Relaxed structures: Fm-3m KBr(100) on R-3m KNdTe2(10-14)

2 cells of KBr(100) on 1 of KNdTe2(10-14), with [011] along [1-210]; the film is strained by +4.8% and −0.7% in the plane and −0.2% along its normal. The learned potential PET-MAD placed the film on the substrate, for up to three pairs of terminations. DFT then relaxed up to 6 Å on each side of the interface, with the rest of the substrate held and the rest of the film rigid, and the same atoms of each slab alone.

The interface (12 Br, 19 K, 7 Nd and 14 Te atoms), relaxed in r2SCAN+rVV10:
52
Lattice="4.5956 0 0 0 9.6962 0 0 0 53.76" pbc="T T F"
Te 2.303 8.787 6.875
K 0.006 6.153 7.043
Te 2.299 3.461 7.201
Nd 0.003 1.187 7.285
Te 4.595 1.319 10.416
Nd 2.298 3.588 10.437
K 2.298 8.402 10.427
Te 4.591 5.808 10.568
Te 2.298 3.623 13.693
K 0 0.984 13.834
Nd 0 5.832 13.834
Te 2.298 8.041 13.974
Te 0 5.801 17.024
K 2.298 3.162 17.165
Nd 2.298 8.01 17.165
Te 0 0.523 17.305
Te 2.298 7.979 20.355
Nd 0 0.492 20.496
K 0 5.34 20.496
Te 2.298 2.701 20.636
Te 4.594 0.524 23.698
Nd 2.296 2.716 23.84
K 2.296 7.583 23.807
Te 4.594 4.926 23.95
Te 2.296 2.818 27.049
Nd 4.593 5.064 27.095
K 4.594 0.141 27.224
Te 2.296 7.186 27.207
Br 4.592 4.982 30.284
K 2.294 2.552 30.483
K 2.291 7.487 30.55
Br 4.591 0.189 30.568
K 0.002 5.036 33.723
K 0 0.202 33.777
Br 2.299 2.645 33.758
Br 2.299 7.443 33.783
Br 0.008 0.196 37.02
K 2.306 2.62 37.02
Br 0.008 5.044 37.02
K 2.306 7.468 37.02
K 0.008 0.196 40.285
Br 2.306 2.62 40.285
K 0.008 5.044 40.285
Br 2.306 7.468 40.285
Br 0.002 0.194 43.545
Br 0.002 5.042 43.545
K 2.317 2.628 43.557
K 2.317 7.476 43.557
K 0.01 0.196 46.797
Br 2.306 2.618 46.817
K 0.01 5.044 46.797
Br 2.306 7.466 46.817

The strained slab of Fm-3m KBr(100) alone (12 Br and 12 K atoms), relaxed in r2SCAN+rVV10:
24
Lattice="4.5956 0 0 0 9.6962 0 0 0 30.24" pbc="T T F"
Br 0.014 0.202 6.955
K 2.313 2.626 6.972
Br 0.014 5.05 6.955
K 2.313 7.474 6.972
K 0.015 0.201 10.22
Br 2.312 2.626 10.229
K 0.015 5.049 10.22
Br 2.312 7.474 10.229
Br 0.015 0.201 13.488
K 2.312 2.625 13.488
Br 0.015 5.049 13.488
K 2.312 7.473 13.488
K 0.015 0.201 16.753
Br 2.312 2.625 16.753
K 0.015 5.049 16.753
Br 2.312 7.473 16.753
Br 0.009 0.199 20.013
K 2.324 2.633 20.026
Br 0.009 5.047 20.013
K 2.324 7.481 20.026
K 0.017 0.201 23.265
Br 2.313 2.623 23.285
K 0.017 5.049 23.265
Br 2.313 7.471 23.285
